Relaxed structures: amorphous Pr0.8Al0.2O1.5 on GaN

The learned potential PET-MAD made the insulator by melting and quenching. DFT then relaxed each cell, the stacks only partly.

A periodic stack with two interfaces, and hydrogen caps where the channel is cut (Al8Ga120H18N120O69Pr32), relaxed in r2SCAN:
367
Lattice="9.5674 5.5237 0 -9.5674 5.5237 0 0 0 47.0677" pbc="T T T"
Ga 4.736 2.785 0.271
Ga -3.233 5.513 0.308
Ga -1.578 2.767 0.453
N -0.021 7.355 0.531
N -1.566 10.107 0.533
N 0.037 1.853 0.616
N -7.968 4.633 0.595
N -4.825 4.593 0.633
N 4.796 4.639 0.573
N 1.556 4.67 0.635
N -3.208 7.375 0.616
N 3.206 7.382 0.633
N 3.155 1.872 0.679
N 6.392 7.344 0.683
N -1.66 4.615 0.799
Ga 0.003 7.371 2.506
Ga -1.583 10.126 2.494
Ga 1.589 10.125 2.53
Ga 0.038 1.816 2.599
Ga 3.171 1.834 2.615
Ga -4.813 4.589 2.599
Ga 1.594 4.618 2.555
Ga 4.783 4.635 2.567
Ga 6.354 7.346 2.626
Ga -3.173 7.385 2.629
Ga 3.179 7.367 2.557
Ga -1.585 4.62 2.718
N 0 0 3.237
N -4.784 2.762 3.237
N -1.595 2.762 3.237
N 1.595 2.762 3.237
N 4.784 2.762 3.237
N -6.378 5.524 3.237
N -3.189 5.524 3.237
N 0 5.524 3.237
N 3.189 5.524 3.237
N 6.378 5.524 3.237
N -1.595 8.286 3.237
N 1.595 8.286 3.237
Ga 0 0 5.194
Ga -4.784 2.762 5.194
Ga -1.595 2.762 5.194
Ga 1.595 2.762 5.194
Ga 4.784 2.762 5.194
Ga -6.378 5.524 5.194
Ga -3.189 5.524 5.194
Ga 0 5.524 5.194
Ga 3.189 5.524 5.194
Ga 6.378 5.524 5.194
Ga -1.595 8.286 5.194
Ga 1.595 8.286 5.194
N -3.189 1.841 5.835
N 0 1.841 5.835
N 3.189 1.841 5.835
N -7.973 4.603 5.835
N -4.784 4.603 5.835
N -1.595 4.603 5.835
N 1.595 4.603 5.835
N 4.784 4.603 5.835
N 7.973 4.603 5.835
N -3.189 7.365 5.835
N 0 7.365 5.835
N 3.189 7.365 5.835
Ga -3.189 1.841 7.791
Ga 0 1.841 7.791
Ga 3.189 1.841 7.791
Ga -7.973 4.603 7.791
Ga -4.784 4.603 7.791
Ga -1.595 4.603 7.791
Ga 1.595 4.603 7.791
Ga 4.784 4.603 7.791
Ga 7.973 4.603 7.791
Ga -3.189 7.365 7.791
Ga 0 7.365 7.791
Ga 3.189 7.365 7.791
N 0 0 8.432
N -4.784 2.762 8.432
N -1.595 2.762 8.432
N 1.595 2.762 8.432
N 4.784 2.762 8.432
N -6.378 5.524 8.432
N -3.189 5.524 8.432
N 0 5.524 8.432
N 3.189 5.524 8.432
N 6.378 5.524 8.432
N -1.595 8.286 8.432
N 1.595 8.286 8.432
Ga 0 0 10.389
Ga -4.784 2.762 10.389
Ga -1.595 2.762 10.389
Ga 1.595 2.762 10.389
Ga 4.784 2.762 10.389
Ga -6.378 5.524 10.389
Ga -3.189 5.524 10.389
Ga 0 5.524 10.389
Ga 3.189 5.524 10.389
Ga 6.378 5.524 10.389
Ga -1.595 8.286 10.389
Ga 1.595 8.286 10.389
N -3.189 1.841 11.029
N 0 1.841 11.029
N 3.189 1.841 11.029
N -7.973 4.603 11.029
N -4.784 4.603 11.029
N -1.595 4.603 11.029
N 1.595 4.603 11.029
N 4.784 4.603 11.029
N 7.973 4.603 11.029
N -3.189 7.365 11.029
N 0 7.365 11.029
N 3.189 7.365 11.029
H -3.189 1.841 12.049
H 0 1.841 12.049
H 3.189 1.841 12.049
H -7.973 4.603 12.049
H -1.595 4.603 12.049
H 4.784 4.603 12.049
H -3.189 7.365 12.049
H 0 7.365 12.049
H 3.189 7.365 12.049
H -3.189 1.841 16.009
H 0 1.841 16.009
H 3.189 1.841 16.009
H -7.973 4.603 16.009
H -1.595 4.603 16.009
H 4.784 4.603 16.009
H -3.189 7.365 16.009
H 0 7.365 16.009
H 3.189 7.365 16.009
N -3.189 1.841 17.029
N 0 1.841 17.029
N 3.189 1.841 17.029
N -7.973 4.603 17.029
N -4.784 4.603 17.029
N -1.595 4.603 17.029
N 1.595 4.603 17.029
N 4.784 4.603 17.029
N 7.973 4.603 17.029
N -3.189 7.365 17.029
N 0 7.365 17.029
N 3.189 7.365 17.029
Ga 0 0 17.669
Ga -4.784 2.762 17.669
Ga -1.595 2.762 17.669
Ga 1.595 2.762 17.669
Ga 4.784 2.762 17.669
Ga -6.378 5.524 17.669
Ga -3.189 5.524 17.669
Ga 0 5.524 17.669
Ga 3.189 5.524 17.669
Ga 6.378 5.524 17.669
Ga -1.595 8.286 17.669
Ga 1.595 8.286 17.669
N 0 0 19.626
N -4.784 2.762 19.626
N -1.595 2.762 19.626
N 1.595 2.762 19.626
N 4.784 2.762 19.626
N -6.378 5.524 19.626
N -3.189 5.524 19.626
N 0 5.524 19.626
N 3.189 5.524 19.626
N 6.378 5.524 19.626
N -1.595 8.286 19.626
N 1.595 8.286 19.626
Ga -3.189 1.841 20.266
Ga 0 1.841 20.266
Ga 3.189 1.841 20.266
Ga -7.973 4.603 20.266
Ga -4.784 4.603 20.266
Ga -1.595 4.603 20.266
Ga 1.595 4.603 20.266
Ga 4.784 4.603 20.266
Ga 7.973 4.603 20.266
Ga -3.189 7.365 20.266
Ga 0 7.365 20.266
Ga 3.189 7.365 20.266
N -3.189 1.841 22.223
N 0 1.841 22.223
N 3.189 1.841 22.223
N -7.973 4.603 22.223
N -4.784 4.603 22.223
N -1.595 4.603 22.223
N 1.595 4.603 22.223
N 4.784 4.603 22.223
N 7.973 4.603 22.223
N -3.189 7.365 22.223
N 0 7.365 22.223
N 3.189 7.365 22.223
Ga 0 0 22.863
Ga -4.784 2.762 22.863
Ga -1.595 2.762 22.863
Ga 1.595 2.762 22.863
Ga 4.784 2.762 22.863
Ga -6.378 5.524 22.863
Ga -3.189 5.524 22.863
Ga 0 5.524 22.863
Ga 3.189 5.524 22.863
Ga 6.378 5.524 22.863
Ga -1.595 8.286 22.863
Ga 1.595 8.286 22.863
N 0 0 24.82
N -4.784 2.762 24.82
N -1.595 2.762 24.82
N 1.595 2.762 24.82
N 4.784 2.762 24.82
N -6.378 5.524 24.82
N -3.189 5.524 24.82
N 0 5.524 24.82
N 3.189 5.524 24.82
N 6.378 5.524 24.82
N -1.595 8.286 24.82
N 1.595 8.286 24.82
Ga -0.008 1.849 25.45
Ga -7.958 4.645 25.446
Ga -0.028 7.345 25.431
Ga 3.217 7.34 25.422
Ga -1.594 10.117 25.424
Ga -3.177 1.841 25.452
Ga -4.787 4.607 25.529
Ga -1.602 4.603 25.492
Ga 1.596 4.604 25.479
Ga 4.776 4.605 25.509
Ga -6.36 7.355 25.521
Ga -3.204 7.368 25.53
N -1.56 10.066 27.322
N -3.151 1.825 27.372
N -0.019 1.821 27.376
N -1.602 4.606 27.442
N 1.586 4.576 27.416
N 0.003 7.331 27.417
N 3.182 7.329 27.383
N -7.931 4.637 27.462
N -4.793 4.572 27.489
N 4.762 4.663 27.467
N -6.337 7.329 27.486
N -3.215 7.384 27.516
Ga 1.608 8.294 27.6
Ga 1.606 2.722 27.984
Ga 6.455 5.508 27.989
Ga 4.811 8.217 28.04
Ga -0.029 11.02 27.967
Ga -1.61 2.76 28.061
Ga 0.006 5.469 28.117
Ga -1.592 8.278 28.092
Ga 4.748 2.847 28.211
Ga -3.195 5.511 28.165
Ga 3.116 5.516 28.186
Ga -6.324 5.52 28.344
O 1.397 2.513 29.783
O 6.845 5.311 29.751
O 9.439 5.557 29.833
O 4.817 7.731 29.776
O -1.425 2.701 29.928
O -0.002 5.586 29.943
O -1.252 8.401 29.902
O 4.575 3.176 30.026
O -3.188 5.435 29.99
O 2.802 5.586 30.01
O -6.233 5.377 30.192
Al -0.03 1.703 30.36
Al -1.412 9.983 30.716
Pr 4.952 5.661 31.025
Pr 0.85 7.575 30.976
Pr -4.932 3.722 31.424
Pr -1.373 4.597 31.448
Pr -4.24 7.084 31.479
Pr 2.195 3.712 31.631
O -0.056 9.577 31.984
O 0.114 1.741 32.09
O 7.01 4.594 32.171
O 2.577 8.378 32.269
O -3.306 5.01 32.544
O 5.466 7.357 32.622
O 3.276 1.95 32.685
Pr -7.696 5.39 32.669
O -0.375 6.72 32.711
O 3.758 4.881 32.959
Pr -1.98 1.168 33.123
O 0.48 4.204 33.289
O -3.386 7.608 33.626
Pr -1.362 8.677 33.776
O -5.809 4.561 34.038
Al 0.241 5.753 34.094
Pr 3.529 7.469 34.312
Pr 4.429 3.342 34.529
O -2.15 2.961 34.67
O -8.768 5.809 34.706
Pr -3.463 5.186 34.865
O 1.641 6.319 34.895
Pr 0.615 2.623 35.219
O 7.286 5.689 35.205
O -1.084 5.743 35.26
O 2.896 2.161 35.899
Al -2.438 1.803 35.957
O -0.662 8.421 36.035
Pr -6.909 5.078 36.195
O 2.855 8.284 36.417
O 3.983 4.638 36.457
O -3.162 6.984 36.526
Al -1.435 6.929 36.566
O 5.614 7.48 36.744
O -0.961 1.942 36.893
O -4.771 4.748 36.955
O 1.264 3.911 37.112
Pr -0.73 10.529 37.099
Al 2.975 3.39 37.268
Pr 1.641 6.567 37.34
Al -4.428 3.257 37.873
O -8.293 5.47 38.011
O -0.727 6.308 38.063
Pr 5.099 5.568 38.338
Pr -0.726 3.789 38.511
O 3.941 2.703 38.592
O -3.006 4.046 38.654
Pr -4.033 6.361 38.681
O 7.335 4.941 38.75
O 2.848 5.382 38.996
O 4.606 7.753 39.229
O 1.242 8.223 39.633
O -5.436 5.002 40.007
Pr -7.617 5.038 40.205
O -1.253 2.284 40.349
O 0.14 4.613 40.556
Pr -0.607 7.021 40.571
O 5.237 5.143 40.849
O -2.863 6.358 40.751
Pr 2.78 6.874 40.803
Pr 3.49 3.367 40.869
Pr -3.632 3.526 40.979
Pr 7.449 5.474 40.999
O 1.527 1.959 41.134
Al 0.068 2.987 41.301
O -1.617 8.867 41.944
O 2.885 5.031 42.333
O 4.151 7.956 42.264
O -2.805 1.651 42.532
O 0.638 7.033 42.53
O -7.857 4.759 42.607
O -5.364 7.6 42.679
O -0.041 3.121 43.05
Pr -3.25 6.982 42.984
O -3.441 4.612 43.183
Pr 4.848 6.013 43.528
Pr 1.856 1.456 43.643
Pr -0.043 9.052 43.751
Pr -5.946 3.946 43.915
Pr 1.182 5.152 43.903
Pr -2.133 2.933 44.227
O -1.842 8.04 45.049
O 0.207 0.158 45.055
O 6.536 5.822 45.127
O -4.427 2.766 45.246
O 1.809 3.08 45.243
O 3.154 5.69 45.159
O -6.107 5.885 45.221
O 1.791 8.43 45.157
O -0.714 4.889 45.378
Ga -1.612 8.269 46.837
Ga -9.54 5.535 46.852
Ga 6.439 5.534 46.884
Ga 1.605 2.855 46.992
Ga -0.109 5.477 47.003
Ga -6.402 5.582 46.981
Ga 3.154 5.567 46.953
Ga 4.804 8.243 47.023
Ga 1.628 8.302 46.959

A periodic stack with two interfaces, and hydrogen caps where the channel is cut (Al8Ga120H18N120O69Pr32), relaxed in r2SCAN:
367
Lattice="9.5674 5.5237 0 -9.5674 5.5237 0 0 0 47.2293" pbc="T T T"
Ga -0.026 0.026 0.024
Ga -6.44 5.575 0.01
Ga 3.207 5.526 0.086
Ga 1.578 2.76 0.153
Ga 4.781 8.267 0.4
N -4.809 4.62 0.579
N -1.605 4.627 0.608
N 4.807 4.613 0.641
N 0.011 7.347 0.579
N -3.203 7.359 0.612
N 3.145 7.391 0.633
N -1.597 10.112 0.607
N 1.571 10.13 0.639
N -0.063 1.877 0.653
N 3.199 1.863 0.672
N 1.586 4.612 0.681
N 6.371 7.333 0.7
Ga -3.188 7.371 2.548
Ga -0.002 7.363 2.537
Ga -0.013 1.843 2.6
Ga 3.202 1.85 2.602
Ga -4.783 4.637 2.605
Ga -1.592 4.613 2.559
Ga 1.584 4.608 2.612
Ga 4.796 4.596 2.576
Ga 6.401 7.344 2.644
Ga 3.155 7.361 2.622
Ga -1.595 10.116 2.56
Ga 1.588 10.121 2.575
N 0 0 3.237
N -4.784 2.762 3.237
N -1.595 2.762 3.237
N 1.595 2.762 3.237
N 4.784 2.762 3.237
N -6.378 5.524 3.237
N -3.189 5.524 3.237
N 0 5.524 3.237
N 3.189 5.524 3.237
N 6.378 5.524 3.237
N -1.595 8.286 3.237
N 1.595 8.286 3.237
Ga 0 0 5.194
Ga -4.784 2.762 5.194
Ga -1.595 2.762 5.194
Ga 1.595 2.762 5.194
Ga 4.784 2.762 5.194
Ga -6.378 5.524 5.194
Ga -3.189 5.524 5.194
Ga 0 5.524 5.194
Ga 3.189 5.524 5.194
Ga 6.378 5.524 5.194
Ga -1.595 8.286 5.194
Ga 1.595 8.286 5.194
N -3.189 1.841 5.835
N 0 1.841 5.835
N 3.189 1.841 5.835
N -7.973 4.603 5.835
N -4.784 4.603 5.835
N -1.595 4.603 5.835
N 1.595 4.603 5.835
N 4.784 4.603 5.835
N 7.973 4.603 5.835
N -3.189 7.365 5.835
N 0 7.365 5.835
N 3.189 7.365 5.835
Ga -3.189 1.841 7.792
Ga 0 1.841 7.792
Ga 3.189 1.841 7.792
Ga -7.973 4.603 7.792
Ga -4.784 4.603 7.792
Ga -1.595 4.603 7.792
Ga 1.595 4.603 7.792
Ga 4.784 4.603 7.792
Ga 7.973 4.603 7.792
Ga -3.189 7.365 7.792
Ga 0 7.365 7.792
Ga 3.189 7.365 7.792
N 0 0 8.432
N -4.784 2.762 8.432
N -1.595 2.762 8.432
N 1.595 2.762 8.432
N 4.784 2.762 8.432
N -6.378 5.524 8.432
N -3.189 5.524 8.432
N 0 5.524 8.432
N 3.189 5.524 8.432
N 6.378 5.524 8.432
N -1.595 8.286 8.432
N 1.595 8.286 8.432
Ga 0 0 10.389
Ga -4.784 2.762 10.389
Ga -1.595 2.762 10.389
Ga 1.595 2.762 10.389
Ga 4.784 2.762 10.389
Ga -6.378 5.524 10.389
Ga -3.189 5.524 10.389
Ga 0 5.524 10.389
Ga 3.189 5.524 10.389
Ga 6.378 5.524 10.389
Ga -1.595 8.286 10.389
Ga 1.595 8.286 10.389
N -3.189 1.841 11.029
N 0 1.841 11.029
N 3.189 1.841 11.029
N -7.973 4.603 11.029
N -4.784 4.603 11.029
N -1.595 4.603 11.029
N 1.595 4.603 11.029
N 4.784 4.603 11.029
N 7.973 4.603 11.029
N -3.189 7.365 11.029
N 0 7.365 11.029
N 3.189 7.365 11.029
H -3.189 1.841 12.049
H 0 1.841 12.049
H 3.189 1.841 12.049
H -7.973 4.603 12.049
H -1.595 4.603 12.049
H 4.784 4.603 12.049
H -3.189 7.365 12.049
H 0 7.365 12.049
H 3.189 7.365 12.049
H -3.189 1.841 16.009
H 0 1.841 16.009
H 3.189 1.841 16.009
H -7.973 4.603 16.009
H -1.595 4.603 16.009
H 4.784 4.603 16.009
H -3.189 7.365 16.009
H 0 7.365 16.009
H 3.189 7.365 16.009
N -3.189 1.841 17.029
N 0 1.841 17.029
N 3.189 1.841 17.029
N -7.973 4.603 17.029
N -4.784 4.603 17.029
N -1.595 4.603 17.029
N 1.595 4.603 17.029
N 4.784 4.603 17.029
N 7.973 4.603 17.029
N -3.189 7.365 17.029
N 0 7.365 17.029
N 3.189 7.365 17.029
Ga 0 0 17.669
Ga -4.784 2.762 17.669
Ga -1.595 2.762 17.669
Ga 1.595 2.762 17.669
Ga 4.784 2.762 17.669
Ga -6.378 5.524 17.669
Ga -3.189 5.524 17.669
Ga 0 5.524 17.669
Ga 3.189 5.524 17.669
Ga 6.378 5.524 17.669
Ga -1.595 8.286 17.669
Ga 1.595 8.286 17.669
N 0 0 19.626
N -4.784 2.762 19.626
N -1.595 2.762 19.626
N 1.595 2.762 19.626
N 4.784 2.762 19.626
N -6.378 5.524 19.626
N -3.189 5.524 19.626
N 0 5.524 19.626
N 3.189 5.524 19.626
N 6.378 5.524 19.626
N -1.595 8.286 19.626
N 1.595 8.286 19.626
Ga -3.189 1.841 20.266
Ga 0 1.841 20.266
Ga 3.189 1.841 20.266
Ga -7.973 4.603 20.266
Ga -4.784 4.603 20.266
Ga -1.595 4.603 20.266
Ga 1.595 4.603 20.266
Ga 4.784 4.603 20.266
Ga 7.973 4.603 20.266
Ga -3.189 7.365 20.266
Ga 0 7.365 20.266
Ga 3.189 7.365 20.266
N -3.189 1.841 22.223
N 0 1.841 22.223
N 3.189 1.841 22.223
N -7.973 4.603 22.223
N -4.784 4.603 22.223
N -1.595 4.603 22.223
N 1.595 4.603 22.223
N 4.784 4.603 22.223
N 7.973 4.603 22.223
N -3.189 7.365 22.223
N 0 7.365 22.223
N 3.189 7.365 22.223
Ga 0 0 22.863
Ga -4.784 2.762 22.863
Ga -1.595 2.762 22.863
Ga 1.595 2.762 22.863
Ga 4.784 2.762 22.863
Ga -6.378 5.524 22.863
Ga -3.189 5.524 22.863
Ga 0 5.524 22.863
Ga 3.189 5.524 22.863
Ga 6.378 5.524 22.863
Ga -1.595 8.286 22.863
Ga 1.595 8.286 22.863
N 0 0 24.82
N -4.784 2.762 24.82
N -1.595 2.762 24.82
N 1.595 2.762 24.82
N 4.784 2.762 24.82
N -6.378 5.524 24.82
N -3.189 5.524 24.82
N 0 5.524 24.82
N 3.189 5.524 24.82
N 6.378 5.524 24.82
N -1.595 8.286 24.82
N 1.595 8.286 24.82
Ga -3.171 1.845 25.402
Ga -0.019 1.822 25.448
Ga 1.589 4.628 25.423
Ga 4.785 4.587 25.437
Ga 3.167 7.362 25.441
Ga -4.789 4.632 25.456
Ga -1.595 4.609 25.497
Ga -6.349 7.357 25.452
Ga -3.176 7.363 25.533
Ga -0.006 7.382 25.533
Ga -1.574 10.108 25.5
Ga 1.589 10.12 25.535
N -3.151 1.887 27.339
N 4.806 4.558 27.341
N 0.008 1.829 27.418
N -4.838 4.623 27.424
N -1.585 4.61 27.43
N 1.61 4.632 27.385
N 3.198 7.346 27.41
N -6.352 7.376 27.428
N -1.562 10.111 27.446
N -3.178 7.32 27.499
N 0.004 7.399 27.482
N 1.58 10.109 27.489
Ga -4.769 2.764 27.715
Ga 1.604 2.78 27.69
Ga 6.401 5.538 27.878
Ga 3.247 5.497 27.993
Ga -1.574 2.784 28.113
Ga 0.001 5.557 28.089
Ga -4.745 8.267 28.142
Ga -6.437 5.543 28.179
Ga -3.202 5.469 28.16
Ga 1.622 8.26 28.226
Ga -0.003 11.044 28.193
Ga -1.614 8.276 28.279
O 6.143 5.741 29.635
O 3.436 5.339 29.806
O -1.501 2.658 29.901
O -3.374 5.003 29.908
O 0.17 5.453 29.875
O -0.032 0.142 30.033
O 4.893 2.99 29.968
O -6.532 5.811 29.96
O 1.852 8.108 30.029
O -1.647 8.337 30.102
Al 4.969 4.699 30.365
Pr -1.412 4.516 31.293
Pr 1.871 5.781 31.408
Pr 7.454 6.454 31.442
Pr 0.137 9.087 31.351
Pr 1.49 1.4 31.496
Pr -5.089 4.601 31.487
O 5.505 4.798 32.013
O 1.186 3.66 32.07
Pr -3.783 7.847 32.28
O -5.805 6.771 32.541
O -7.374 4.634 32.563
O -1.634 2.73 32.719
O -3.096 5.526 32.703
O 8.838 5.242 32.825
O 0.429 7.208 32.79
O 4.783 8.056 32.788
O 2.835 5.614 33.674
Al -6.678 5.812 33.761
Pr 2.556 8.051 33.848
O 1.548 1.339 34.161
Pr 5.119 5.592 34.25
Pr -3.023 3.581 34.355
O -3.766 8.805 34.377
O -5.546 4.749 34.522
Pr 1.461 3.832 34.586
O -0.999 4.565 35.037
Pr -0.7 6.935 34.95
Pr -0.406 0.335 35.108
O 6.976 6.776 35.272
O 0.769 8.938 35.255
O 3.53 7.883 35.885
Al -5.584 4.032 36.119
O 1.003 5.809 36.06
O 2.837 3.255 36.459
Pr 5.313 3.069 36.716
O -3.92 4.062 36.657
O 4.826 5.403 36.66
O -1.832 7.747 36.775
O 0.007 2.103 36.897
O -6.926 4.877 36.893
Al 1.263 9.266 36.927
Pr -0.46 4.271 37.411
O -0.199 10.14 37.448
Pr 2.72 6.179 37.484
Pr 6.478 6.635 37.731
Pr 2.238 1.503 37.955
Al -1.356 8.891 38.012
O -4.999 6.95 38.127
O 1.565 8.09 38.163
O 6.714 4.294 38.322
Pr -4.276 4.85 38.78
O 1.229 4.937 38.998
O 4.95 7.858 39.014
O -1.977 4.732 39.13
O -0.996 8.25 39.632
O -6.428 4.985 39.843
O 7.314 6.557 40.146
O 1.851 2.08 40.269
Pr 1.455 8.97 40.361
Pr -0.583 6.025 40.512
Pr 7.088 4.293 40.759
Pr 2.388 4.286 41.004
Pr 5.478 7.528 41.224
O 1.588 6.8 41.309
Pr -0.26 1.654 41.357
O 4.649 5.465 41.429
O -0.245 10.237 41.553
Pr -6.276 6.234 41.744
O -0.057 3.979 41.77
O 4.496 2.622 42.284
O -4.121 5.116 42.629
O 2.806 9.229 42.585
O -1.341 6.51 42.659
O -2.144 2.053 42.913
O 1.372 1.099 43.079
O -2.609 9.511 43.057
O 2.3 4.644 43.283
Pr 2.341 7.11 43.491
Pr -1.398 4.418 43.634
Pr -3.282 7.272 43.728
Pr 4.778 4.618 43.768
O 4.871 7.371 43.901
Pr -0.458 9.63 43.919
Pr -5.172 4.174 44.341
Al 6.617 7.169 44.431
Al 1.561 1.106 44.779
Al 1.765 4.389 44.905
O 1.607 8.439 45.247
O 4.85 2.885 45.334
O 0.208 5.116 45.324
O -3.297 5.446 45.299
O 6.49 5.679 45.339
O -1.548 8.172 45.325
O 0.135 0.277 45.434
O -6.587 5.758 45.392
O 1.618 2.739 45.491
O -2.235 2.872 45.455
O 3.041 5.457 45.506
Ga 4.79 2.775 47.125
Ga -3.173 5.553 47.112
Ga -1.608 8.254 47.117
Ga 1.545 8.318 47.07
Ga -1.666 2.794 47.203
Ga 0.003 5.51 47.159
Ga 6.39 5.502 47.167
